Relaxed structures from a DFT study of interstitial H in amorphous In-Ga-Zn oxide (In:Ga:Zn = 3:2:1)

They can include metastable forms and reference structures, such as a clean host or a free molecule. Learned potentials proposed many of the starting structures, and made any amorphous part.

A periodic cell (Ga24HIn36O102Zn12, charge -1), relaxed in r2SCAN:
175
Lattice="13.0706 0 0 0 13.0706 0 0 0 13.0706" pbc="T T T"
In 2.123 12.703 0.001
O 6.93 12.405 0.077
Ga 10.879 1.777 0.217
O 12.153 9.206 0.271
Ga 5.471 11.289 0.384
O 10.555 12.682 0.366
In 12.197 11.343 0.648
Zn 8.218 2.632 0.74
O 8.828 9.306 0.675
O 6.286 1.865 0.885
O 10.256 3.577 0.861
O 3.233 1.339 1.02
O 0.61 3.124 0.963
O 4.54 4.059 1.101
Ga 7.869 5.862 1.079
Zn 4.593 6.002 1.145
Zn 0.639 8.291 1.091
O 3.82 11.743 1.125
In 10.508 8.059 1.199
O 5.925 9.764 1.336
O 6.481 6.935 1.466
In 2.593 3.472 1.634
Ga 0.036 5.346 1.576
O 9.67 6.072 1.637
O 0.861 12.24 1.59
Ga 7.114 0.221 1.739
O 7.729 4.185 1.767
O 11.386 1.39 1.956
In 3.82 9.479 2.033
O 8.379 11.705 2.064
O 1.779 5.394 2.207
O 12.379 7.098 2.156
O 8.473 1.324 2.336
O 1.718 9.331 2.287
Ga 4.11 0.361 2.368
In 7.811 9.747 2.438
In 6.004 3.37 2.518
O 4.09 7.37 2.512
In 10.08 12.89 2.519
Ga 10.227 4.408 2.564
O 11.417 11.186 2.654
O 5.758 12.595 2.816
In 12.852 2.413 2.858
O 12.118 4.443 2.883
O 4.711 1.934 3.299
O 9.864 8.629 3.269
Ga 1.25 12.376 3.363
Zn 2.574 6.617 3.477
O 1.713 2.952 3.59
O 5.058 4.964 3.578
In 5.955 6.92 3.684
O 2.924 0.001 3.765
O 7.218 8.563 3.932
Ga 11.075 9.895 3.909
Ga 12.16 7 4.027
O 4.246 10.089 3.979
O 0.137 0.662 4.082
O 9.945 3.519 4.141
Ga 1.173 9.445 4.053
Zn 8.82 1.954 4.235
O 7.806 5.966 4.203
O 12.51 8.812 4.316
O 9.786 0.197 4.6
O 7.023 2.78 4.61
Ga 9.009 7.325 4.558
Zn 1.058 4.4 4.739
O 10.625 6.293 4.715
O 1.038 11.134 4.678
In 5.446 11.583 4.735
Zn 2.347 1.57 4.815
O 0.436 6.203 4.915
O 2.223 8.155 4.85
Ga 5.502 1.798 4.96
Ga 4.38 4.533 5.2
O 2.795 5.452 5.288
O 7.399 10.95 5.259
In 11.825 12.762 5.28
O 10.824 10.861 5.413
O 3.952 2.727 5.614
Zn 7.507 4.589 5.57
Zn 3.894 8.901 5.637
O 5.367 7.543 5.705
O 5.735 0.272 5.891
O 12.831 3.543 5.914
In 10.863 4.471 5.918
In 6.835 9.046 6.088
Ga 1.753 6.838 6.194
O 8.731 8.163 6.157
In 9.045 11.728 6.163
O 5.715 4.831 6.401
O 4.959 10.351 6.537
O 11.437 1.346 6.58
O 1.708 1.313 6.681
O 8.962 4.391 6.78
Ga 0.033 2.101 7.047
O 12.689 12.001 7.01
O 8.749 0.406 7.333
O 3.194 7.686 7.29
In 1.595 12.079 7.433
In 4.744 6.268 7.545
In 3.505 2.683 7.639
O 0.815 6.722 7.742
O 11.252 8.287 7.662
In 11.985 10.182 7.726
In 6.736 0.614 7.785
O 9.785 10.721 7.893
Ga 10.362 1.121 8.02
O 5.525 2.254 8.102
O 11.319 4.967 8.056
In 9.234 8.542 8.181
O 7.139 9.096 8.204
Ga 4.818 11.016 8.232
O 3.488 12.312 8.24
O 3.509 4.677 8.289
O 1.166 9.983 8.262
Zn 12.068 6.729 8.358
In 9.174 4.791 8.836
O 12.795 2.028 8.861
O 6.206 12.027 8.866
In 1.908 8.003 8.955
O 9.881 2.56 9.078
O 5.467 6.822 9.382
O 8.785 6.803 9.394
O 1.089 12.637 9.406
O 2.769 2.317 9.465
O 4.601 9.635 9.492
O 10.765 0.07 9.589
Ga 6.13 8.53 9.586
Ga 6.208 2.936 9.675
In 11.874 3.633 9.702
O 7.294 4.384 9.659
Zn 9.85 11.207 9.783
O 11.957 10.472 9.885
O 7.197 1.368 9.959
In 2.972 0.389 10.124
O 12.684 7.518 10.212
In 2.942 4.279 10.308
O 9.476 9.192 10.297
In 0.958 10.724 10.358
In 12.691 0.473 10.545
O 2.458 6.381 10.509
In 9.186 1.166 10.57
O 10.421 4.693 10.63
O 0.614 4.133 10.769
O 2.269 9.022 10.774
In 6.411 12.621 10.916
O 5.116 3.746 10.972
In 6.243 5.68 10.994
O 8.533 12.147 10.953
Ga 8.717 7.607 11.083
In 11.409 8.913 11.194
Ga 3.863 10.104 11.211
O 4.698 0.757 11.316
O 6.898 8.12 11.271
O 2.796 11.616 11.313
In 0.479 6.141 11.468
O 1.49 1.113 11.682
O 5.51 10.855 11.672
O 12.043 2.069 11.838
Ga 3.076 7.469 11.975
O 0.153 11.872 11.998
H 10.519 10.564 12.107
Ga 0.884 2.818 12.189
O 10.237 7.366 12.205
O 2.684 3.535 12.32
O 8.026 5.804 12.277
O 4.723 6.527 12.323
O 9.2 1.754 12.47
In 4.589 2.405 12.636
In 10.283 5.196 12.557
O 3.924 8.988 12.798
In 8.966 11.318 12.893
O 12.332 5.468 13.001
O 1.581 7.123 12.988
Zn 5.926 8.247 13.012

A periodic cell (Ga24HIn36O102Zn12, charge -1), relaxed in HSE06:
175
Lattice="13.0706 0 0 0 13.0706 0 0 0 13.0706" pbc="T T T"
In 2.125 12.7 0.002
O 6.922 12.394 0.09
Ga 10.867 1.784 0.214
O 12.136 9.206 0.261
Ga 5.455 11.287 0.377
O 10.54 12.683 0.377
In 12.175 11.345 0.624
Zn 8.197 2.614 0.735
O 8.837 9.321 0.688
O 10.241 3.589 0.845
O 6.264 1.857 0.888
O 3.237 1.335 1.017
O 0.635 3.066 0.953
O 4.51 4.052 1.113
Ga 7.867 5.856 1.062
Zn 0.633 8.306 1.073
O 3.821 11.748 1.128
Zn 4.6 6 1.154
In 10.495 8.062 1.199
O 5.91 9.763 1.326
O 6.486 6.931 1.467
In 2.579 3.462 1.637
Ga 0.031 5.375 1.586
O 9.664 6.066 1.629
O 0.852 12.223 1.563
Ga 7.103 0.208 1.749
O 7.688 4.181 1.73
O 11.349 1.411 1.956
In 3.837 9.469 2.056
O 8.366 11.701 2.08
O 1.78 5.39 2.176
O 12.366 7.104 2.153
O 8.46 1.313 2.329
O 1.745 9.294 2.286
Ga 4.105 0.366 2.373
In 7.793 9.746 2.418
In 5.986 3.369 2.508
Ga 10.241 4.401 2.546
O 4.098 7.367 2.535
In 10.072 12.886 2.521
O 11.393 11.174 2.617
In 12.856 2.395 2.819
O 5.749 12.61 2.841
O 12.125 4.422 2.858
O 4.705 1.943 3.307
O 9.88 8.61 3.274
Ga 1.233 12.384 3.335
Zn 2.558 6.612 3.476
O 1.686 2.958 3.594
O 5.089 4.971 3.588
O 2.892 0.027 3.74
In 5.974 6.932 3.692
O 7.202 8.6 3.925
Ga 11.077 9.902 3.891
O 0.101 0.651 4.046
Ga 12.166 7.019 4.028
Ga 1.181 9.446 4.042
O 4.269 10.113 3.978
O 9.929 3.555 4.136
Zn 8.827 1.967 4.214
O 7.818 5.998 4.226
O 12.514 8.825 4.297
O 9.799 0.212 4.592
O 7.02 2.783 4.608
Ga 9.039 7.33 4.574
O 1.033 11.134 4.628
Zn 2.337 1.575 4.819
Zn 1.028 4.395 4.756
O 0.494 6.232 4.843
O 10.658 6.306 4.753
In 5.473 11.585 4.752
O 2.238 8.184 4.869
Ga 5.505 1.801 4.957
Ga 4.383 4.539 5.193
O 2.797 5.445 5.293
O 7.399 10.964 5.318
In 11.829 12.761 5.281
O 10.807 10.885 5.373
O 3.958 2.732 5.626
Zn 7.503 4.593 5.572
Zn 3.918 8.911 5.63
O 5.388 7.557 5.712
O 5.735 0.282 5.894
O 12.801 3.563 5.947
In 10.841 4.48 5.931
In 6.85 9.049 6.093
Ga 1.776 6.85 6.183
O 8.744 8.184 6.154
In 9.065 11.725 6.173
O 5.702 4.846 6.403
O 4.961 10.363 6.544
O 11.45 1.308 6.606
O 1.675 1.301 6.671
O 8.959 4.405 6.795
O 12.707 11.945 6.973
Ga 0.023 2.105 7.06
O 8.751 0.39 7.342
O 3.208 7.668 7.303
In 1.579 12.103 7.46
In 3.567 2.709 7.649
In 4.753 6.271 7.558
O 0.813 6.76 7.713
O 11.257 8.295 7.677
In 6.746 0.608 7.783
In 12.003 10.173 7.767
O 9.811 10.722 7.897
Ga 10.361 1.107 8.036
O 5.568 2.262 8.106
O 11.311 4.967 8.074
In 9.246 8.543 8.18
O 7.157 9.089 8.202
Ga 4.809 11.024 8.235
O 3.535 4.679 8.314
O 1.169 9.986 8.287
O 3.465 12.301 8.257
Zn 12.073 6.73 8.365
In 9.174 4.79 8.85
O 12.782 2.034 8.872
In 1.912 8.008 8.942
O 6.185 12.049 8.869
O 9.875 2.544 9.084
O 2.788 2.309 9.439
O 5.497 6.823 9.379
O 8.808 6.802 9.388
O 1.074 12.64 9.419
O 4.62 9.642 9.494
O 10.762 0.066 9.608
Ga 6.144 8.535 9.583
Ga 6.231 2.93 9.692
In 11.867 3.633 9.703
O 7.303 4.384 9.676
Zn 9.842 11.191 9.799
O 11.976 10.442 9.91
O 7.202 1.36 9.973
In 2.962 0.392 10.129
O 12.667 7.481 10.232
In 2.94 4.264 10.309
O 9.491 9.176 10.297
In 0.964 10.726 10.366
O 2.456 6.367 10.507
In 12.682 0.464 10.559
In 9.182 1.156 10.575
O 10.409 4.66 10.645
O 0.605 4.123 10.773
O 2.276 9.015 10.754
In 6.402 12.625 10.916
O 5.13 3.736 10.981
In 6.235 5.671 10.993
O 8.517 12.147 10.964
Ga 8.714 7.595 11.078
In 11.408 8.887 11.193
Ga 3.861 10.103 11.203
O 4.691 0.761 11.308
O 6.908 8.142 11.264
O 2.785 11.611 11.318
In 0.492 6.125 11.471
O 1.499 1.098 11.679
O 5.493 10.877 11.668
O 12.051 2.046 11.851
Ga 3.077 7.467 11.962
O 0.14 11.873 11.989
H 10.508 10.579 12.103
Ga 0.889 2.8 12.181
O 10.228 7.361 12.214
O 2.689 3.517 12.296
O 8.015 5.823 12.262
O 4.723 6.521 12.322
O 9.202 1.763 12.459
In 4.579 2.397 12.638
In 10.299 5.204 12.555
O 3.93 8.982 12.776
In 8.962 11.328 12.9
O 12.346 5.453 13.002
O 1.576 7.138 12.967
Zn 5.917 8.236 12.999

A periodic cell (Ga24HIn36O102Zn12, charge -1), relaxed in r2SCAN:
175
Lattice="13.0706 0 0 0 13.0706 0 0 0 13.0706" pbc="T T T"
Ga 10.958 2.041 0.127
In 2.22 12.631 0.056
O 7.01 12.252 0.172
O 11.924 9.35 0.386
Ga 5.465 11.234 0.392
O 10.271 12.072 0.44
O 8.706 9.194 0.633
Zn 8.187 2.508 0.7
In 12.245 11.441 0.733
O 10.247 3.643 0.821
O 6.29 1.781 0.874
O 0.594 2.96 0.864
Zn 0.611 8.579 0.878
O 3.267 1.3 1.014
O 4.533 4.047 1.08
Ga 7.84 5.849 1.105
Zn 4.538 5.99 1.156
In 10.484 8.067 1.204
O 3.841 11.676 1.185
O 5.898 9.7 1.345
Ga 13.066 5.43 1.534
O 6.436 6.891 1.498
In 2.553 3.457 1.559
O 9.642 6.086 1.642
O 0.838 12.47 1.61
O 11.417 1.206 1.693
O 7.717 4.125 1.66
Ga 7.13 0.094 1.824
O 1.785 5.41 1.939
O 12.324 7.127 2.109
In 3.83 9.459 2.102
O 8.48 1.284 2.309
Ga 4.104 0.394 2.413
In 7.775 9.719 2.444
In 10.001 12.795 2.417
In 6.003 3.369 2.49
Ga 10.232 4.438 2.549
O 4.053 7.345 2.536
O 1.739 8.942 2.469
O 8.221 11.686 2.532
In 12.825 2.343 2.713
O 12.123 4.394 2.784
O 11.571 11.338 2.847
O 5.703 12.618 2.88
Zn 2.226 6.921 3.116
O 9.866 8.671 3.248
O 4.721 1.963 3.301
Ga 1.226 12.464 3.387
O 1.677 2.987 3.502
O 5.066 4.939 3.596
In 5.917 6.889 3.71
O 2.902 0.056 3.796
O 7.258 8.485 3.938
Ga 11.09 9.917 3.881
Ga 12.195 7.008 3.976
O 4.294 10.084 4.009
O 0.11 0.754 4.082
O 9.948 3.506 4.098
O 7.83 5.914 4.136
Zn 8.83 1.929 4.186
Ga 1.15 9.45 4.165
O 12.474 8.812 4.431
O 0.73 6.31 4.471
Ga 9 7.298 4.498
O 9.798 0.176 4.562
O 7.065 2.774 4.595
Zn 1.086 4.409 4.72
O 10.68 6.296 4.7
O 0.995 11.172 4.65
Zn 2.38 1.686 4.787
In 5.489 11.582 4.753
Ga 5.542 1.796 4.948
O 2.249 8.302 5.05
Ga 4.376 4.527 5.218
In 11.806 12.807 5.218
O 7.399 10.888 5.325
O 10.818 10.806 5.454
O 4.03 2.707 5.618
Zn 7.484 4.591 5.551
O 2.748 5.241 5.568
O 5.366 7.547 5.736
Zn 3.921 8.932 5.723
O 5.818 0.277 5.885
O 12.784 3.702 5.9
In 10.799 4.447 5.905
Ga 1.88 6.811 6.134
O 8.743 8.069 6.138
In 6.85 9.003 6.092
In 9.027 11.774 6.092
O 5.73 4.869 6.397
O 11.408 1.441 6.493
O 1.716 1.616 6.637
O 4.995 10.363 6.551
O 8.926 4.498 6.797
Ga 0.004 2.21 6.983
O 12.631 12.065 6.983
O 8.768 0.381 7.337
In 11.921 10.105 7.28
O 3.2 7.613 7.403
O 0.723 6.679 7.505
In 3.445 2.674 7.621
In 4.75 6.234 7.62
In 1.499 11.762 7.554
In 6.763 0.69 7.781
O 11.251 8.295 7.884
O 9.786 10.647 7.855
Ga 10.404 1.138 7.981
O 0.885 9.789 8.007
O 5.517 2.292 8.097
O 11.268 4.899 8.094
In 9.231 8.501 8.108
O 7.225 9.138 8.218
Ga 4.831 11.08 8.207
O 3.397 12.26 8.202
Zn 12.065 6.619 8.307
O 3.636 4.607 8.392
O 12.695 1.97 8.794
In 9.184 4.864 8.868
In 1.701 7.919 8.902
O 6.175 12.124 8.861
O 9.856 2.542 9.048
O 5.579 6.862 9.405
O 10.685 0 9.507
O 2.748 2.251 9.471
O 8.946 6.995 9.545
O 4.71 9.698 9.451
O 0.995 12.361 9.487
Ga 6.204 3.015 9.642
O 7.295 4.475 9.636
Ga 6.191 8.578 9.595
Zn 9.54 11.315 9.592
In 11.851 3.582 9.761
O 7.18 1.451 9.998
In 2.882 0.318 10.099
O 12.79 7.293 10.072
In 2.984 4.212 10.335
In 12.62 0.441 10.438
O 2.486 6.292 10.518
In 9.179 1.205 10.555
O 2.405 8.961 10.604
O 0.654 4.042 10.724
O 10.322 4.582 10.668
In 0.839 10.594 10.819
O 9.588 9.636 10.86
O 8.42 12.207 10.882
In 6.339 12.698 10.923
O 5.169 3.763 11.017
In 6.258 5.711 11.036
In 11.676 8.912 11.131
Ga 3.903 10.114 11.118
Ga 8.774 7.811 11.229
O 4.627 0.74 11.327
O 6.954 8.294 11.302
O 2.808 11.606 11.287
In 0.545 6.034 11.467
O 1.44 0.955 11.682
O 12.026 2.14 11.679
O 5.515 10.894 11.666
O 12.613 11.968 11.839
Ga 3.058 7.511 11.888
Ga 0.918 2.7 12.115
O 10.364 7.42 12.167
O 2.699 3.43 12.305
O 8.04 5.941 12.298
O 4.735 6.598 12.331
O 9.295 1.636 12.501
In 10.259 5.295 12.527
In 4.625 2.372 12.647
In 8.834 10.986 12.577
O 3.868 9.05 12.77
O 12.323 5.404 12.945
O 1.52 7.249 12.892
Zn 5.904 8.219 13.027
H 2.269 9.947 13.015
O 1.367 10.315 13.039

A periodic cell (Ga24HIn36O102Zn12, charge -1), relaxed in HSE06:
175
Lattice="13.0706 0 0 0 13.0706 0 0 0 13.0706" pbc="T T T"
Ga 10.944 2.054 0.124
In 2.214 12.622 0.062
O 7.007 12.233 0.194
O 11.927 9.351 0.417
Ga 5.452 11.232 0.384
O 10.253 12.083 0.45
O 8.722 9.223 0.64
Zn 8.162 2.489 0.7
In 12.216 11.443 0.738
O 10.235 3.661 0.803
O 6.269 1.778 0.874
O 0.6 2.937 0.858
Zn 0.626 8.584 0.872
O 3.268 1.291 1.013
O 4.505 4.041 1.092
Ga 7.837 5.834 1.092
Zn 4.557 5.989 1.152
In 10.479 8.071 1.207
O 3.838 11.669 1.186
O 5.888 9.697 1.333
Ga 13.049 5.434 1.525
O 6.441 6.881 1.492
In 2.535 3.456 1.55
O 7.687 4.117 1.649
O 9.632 6.087 1.635
O 0.822 12.461 1.588
O 11.387 1.234 1.7
Ga 7.123 0.075 1.84
O 1.767 5.403 1.906
O 12.308 7.117 2.106
In 3.846 9.456 2.119
O 8.464 1.271 2.313
Ga 4.103 0.401 2.418
In 7.764 9.728 2.423
In 9.992 12.801 2.427
In 5.982 3.372 2.483
Ga 10.233 4.439 2.532
O 4.065 7.346 2.542
O 1.765 8.913 2.473
O 8.218 11.684 2.563
In 12.822 2.344 2.7
O 12.116 4.383 2.762
O 11.538 11.34 2.832
O 5.692 12.619 2.893
Zn 2.226 6.904 3.08
O 9.873 8.668 3.245
O 4.735 1.961 3.31
Ga 1.215 12.482 3.361
O 1.657 3.006 3.495
O 5.091 4.947 3.607
In 5.934 6.899 3.708
O 2.877 0.088 3.778
O 7.252 8.512 3.919
Ga 11.088 9.923 3.874
Ga 12.202 7.016 3.971
O 4.308 10.111 4.003
O 0.085 0.754 4.059
O 9.934 3.539 4.094
O 7.834 5.943 4.149
Ga 1.149 9.445 4.15
Zn 8.837 1.945 4.177
O 12.472 8.818 4.405
O 0.745 6.328 4.453
Ga 9.012 7.315 4.489
O 9.818 0.181 4.57
O 7.072 2.781 4.613
O 0.975 11.169 4.579
Zn 1.065 4.418 4.742
O 10.693 6.315 4.711
Zn 2.389 1.717 4.78
In 5.511 11.588 4.763
Ga 5.553 1.811 4.955
O 2.228 8.348 5.106
Ga 4.378 4.547 5.22
In 11.826 12.799 5.225
O 10.82 10.812 5.448
O 7.399 10.904 5.37
O 4.052 2.728 5.623
Zn 7.479 4.607 5.559
O 2.747 5.253 5.561
O 5.373 7.57 5.717
Zn 3.936 8.944 5.693
O 5.819 0.287 5.884
O 12.736 3.712 5.902
In 10.779 4.483 5.904
Ga 1.896 6.825 6.139
O 8.738 8.093 6.117
In 6.852 9.008 6.083
In 9.044 11.777 6.091
O 5.719 4.908 6.404
O 11.438 1.388 6.531
O 4.993 10.376 6.548
O 1.72 1.728 6.625
O 8.929 4.529 6.81
O 12.679 12.004 6.949
Ga 13.067 2.237 6.998
O 8.768 0.366 7.346
In 11.913 10.083 7.266
O 3.208 7.59 7.425
O 0.739 6.666 7.506
In 3.459 2.685 7.621
In 1.491 11.684 7.629
In 4.744 6.228 7.65
In 6.764 0.685 7.773
O 11.239 8.271 7.817
O 9.803 10.639 7.858
Ga 10.401 1.125 7.996
O 0.857 9.741 8.019
O 5.535 2.29 8.094
O 11.263 4.895 8.11
In 9.234 8.493 8.078
O 7.233 9.117 8.207
Ga 4.83 11.072 8.208
O 3.371 12.22 8.232
Zn 12.075 6.617 8.302
O 3.647 4.596 8.412
O 12.7 1.98 8.811
In 9.189 4.867 8.877
In 1.695 7.901 8.907
O 6.156 12.139 8.852
O 9.856 2.524 9.06
O 5.609 6.851 9.412
O 2.778 2.232 9.464
O 8.969 7.011 9.535
O 4.734 9.697 9.458
O 0.975 12.341 9.52
O 10.684 13.068 9.528
Ga 6.213 3.006 9.644
O 7.306 4.463 9.643
Ga 6.208 8.571 9.594
Zn 9.558 11.304 9.605
In 11.845 3.578 9.769
O 7.182 1.439 9.995
In 2.874 0.312 10.114
O 12.786 7.274 10.078
In 2.983 4.19 10.339
In 12.617 0.435 10.459
O 2.487 6.268 10.524
In 9.168 1.194 10.557
O 2.414 8.95 10.589
O 0.647 4.035 10.735
O 10.32 4.574 10.67
O 9.614 9.649 10.876
In 0.829 10.584 10.87
O 8.405 12.2 10.885
In 6.33 12.694 10.906
O 5.182 3.749 11.022
In 6.263 5.688 11.037
In 11.692 8.904 11.148
Ga 3.901 10.112 11.11
Ga 8.789 7.838 11.206
O 4.631 0.737 11.322
O 6.978 8.318 11.296
O 2.802 11.6 11.295
In 0.551 6.026 11.465
O 1.447 0.948 11.684
O 12.027 2.127 11.688
O 5.502 10.915 11.661
Ga 3.062 7.505 11.873
O 12.632 11.984 11.872
Ga 0.919 2.688 12.111
O 10.353 7.428 12.173
O 2.704 3.41 12.294
O 8.03 5.925 12.292
O 4.744 6.59 12.32
O 9.289 1.656 12.486
In 10.257 5.306 12.515
In 4.616 2.357 12.649
In 8.831 11.001 12.581
O 3.881 9.041 12.744
O 12.318 5.412 12.933
O 1.522 7.251 12.872
Zn 5.902 8.212 13.011
H 2.296 9.925 13
O 1.4 10.297 13.052

A periodic cell (Ga24In36O102Zn12), relaxed in r2SCAN:
174
Lattice="13.0706 0 0 0 13.0706 0 0 0 13.0706" pbc="T T T"
Zn 5.907 8.199 0.002
O 6.919 12.409 0.125
In 2.227 12.524 0.079
Ga 10.973 1.984 0.164
O 11.95 9.23 0.213
O 10.609 12.22 0.286
Ga 5.507 11.23 0.417
Zn 0.857 8.91 0.568
O 8.835 9.287 0.667
Zn 8.252 2.582 0.771
O 10.249 3.607 0.848
In 12.343 11.29 0.84
O 6.327 1.861 0.928
O 0.582 2.909 0.907
O 3.293 1.232 1.015
O 4.503 4.026 1.124
Ga 7.839 5.833 1.139
Zn 4.527 5.976 1.204
In 10.529 8.037 1.244
O 3.859 11.62 1.195
O 5.979 9.723 1.38
O 6.438 6.886 1.529
In 2.524 3.448 1.569
Ga 13.035 5.497 1.596
O 9.64 6.069 1.676
O 0.885 12.402 1.705
Ga 7.124 0.212 1.787
O 11.443 1.25 1.772
O 7.754 4.143 1.803
O 1.759 5.412 1.988
In 3.853 9.478 2.086
O 8.374 11.674 2.098
O 12.262 7.122 2.198
O 8.527 1.281 2.342
O 1.714 9.144 2.349
Ga 4.132 0.366 2.435
In 10.105 12.834 2.448
In 5.995 3.383 2.542
O 4.039 7.367 2.542
In 7.848 9.714 2.498
Ga 10.218 4.427 2.582
In 12.829 2.371 2.804
O 12.113 4.401 2.818
O 11.511 11.216 2.822
O 5.771 12.593 2.855
Zn 2.225 6.937 3.136
O 4.736 1.935 3.336
O 9.859 8.66 3.316
O 1.704 2.968 3.541
Ga 1.261 12.469 3.473
O 5.05 4.956 3.621
In 5.929 6.899 3.739
O 2.957 0.029 3.845
Ga 12.176 7.024 4.047
O 7.245 8.51 3.973
Ga 11.072 9.893 4.019
O 4.3 10.096 4.01
O 0.097 0.729 4.144
O 9.959 3.501 4.139
Ga 1.152 9.484 4.113
Zn 8.846 1.915 4.239
O 7.832 5.949 4.238
O 12.51 8.821 4.43
O 0.705 6.303 4.539
O 9.811 0.155 4.563
O 7.066 2.765 4.627
Ga 9.014 7.318 4.604
Zn 1.115 4.419 4.728
O 1.041 11.177 4.744
Zn 2.43 1.67 4.813
O 10.682 6.317 4.812
In 5.494 11.582 4.769
O 2.27 8.275 4.935
Ga 5.545 1.794 4.99
Ga 4.366 4.527 5.242
O 7.446 10.91 5.252
In 11.809 12.76 5.303
O 10.839 10.848 5.539
Zn 7.496 4.572 5.594
O 2.749 5.262 5.604
O 4.013 2.702 5.66
Zn 3.943 8.92 5.678
O 5.386 7.538 5.756
O 5.792 0.265 5.915
O 12.813 3.665 5.885
In 10.82 4.454 5.934
Ga 1.856 6.846 6.128
In 6.868 9.021 6.118
O 8.791 8.173 6.21
In 9.043 11.737 6.184
O 5.723 4.825 6.428
O 11.411 1.42 6.54
O 5.023 10.353 6.564
O 1.72 1.432 6.666
O 8.945 4.402 6.826
Ga 0.027 2.177 6.945
O 12.689 12.094 7.088
O 8.726 0.447 7.284
O 3.216 7.644 7.356
In 1.606 11.99 7.458
In 4.737 6.216 7.609
O 0.742 6.805 7.561
In 3.45 2.663 7.673
In 6.734 0.651 7.814
In 11.982 10.301 7.892
Ga 10.298 1.207 7.958
O 11.264 8.407 8.008
O 9.779 10.765 7.982
O 11.292 5.005 8.088
O 5.479 2.233 8.187
In 9.229 8.606 8.247
O 7.179 9.126 8.245
Ga 4.864 11.035 8.245
O 3.49 12.296 8.22
Zn 12.067 6.736 8.324
O 3.579 4.61 8.411
O 1.099 9.971 8.351
O 12.812 2.147 8.771
In 9.154 4.859 8.874
In 1.843 7.928 8.944
O 6.23 12.061 8.897
O 9.882 2.597 9.083
O 5.5 6.817 9.421
O 10.741 0.111 9.509
O 2.692 2.252 9.511
O 8.841 6.907 9.491
O 4.686 9.657 9.488
O 1.096 12.542 9.46
Ga 6.162 8.516 9.607
Ga 6.21 2.947 9.718
In 11.878 3.702 9.723
O 7.283 4.413 9.683
Zn 9.828 11.271 9.844
O 7.245 1.393 10.003
In 3.003 0.35 10.146
In 12.682 0.617 10.232
O 12.803 7.462 10.205
O 12.007 10.608 10.169
In 2.964 4.208 10.376
O 2.462 6.297 10.543
In 1.061 10.658 10.497
In 9.236 1.226 10.608
O 9.507 9.359 10.584
O 10.357 4.649 10.666
O 2.415 8.95 10.705
O 0.633 4.071 10.811
In 6.436 12.639 10.945
O 5.141 3.728 11.049
O 8.569 12.172 11.035
In 6.235 5.676 11.052
Ga 8.706 7.696 11.191
In 11.479 8.806 11.152
Ga 3.969 10.078 11.199
O 2.936 11.613 11.248
O 4.733 0.764 11.318
O 6.888 8.137 11.323
In 0.536 6.083 11.533
O 1.299 0.833 11.741
O 12.003 2.087 11.683
O 5.604 10.837 11.699
Ga 3.104 7.479 11.938
Ga 0.885 2.648 12.163
O 10.247 7.349 12.219
O 2.678 3.336 12.318
O 8.005 5.811 12.339
O 4.705 6.505 12.369
O 9.284 1.6 12.571
In 10.245 5.245 12.565
In 4.64 2.353 12.692
O 0.892 10.78 12.652
O 3.962 8.996 12.806
O 1.559 7.293 12.942
In 8.836 11.24 12.924
O 12.311 5.446 12.996
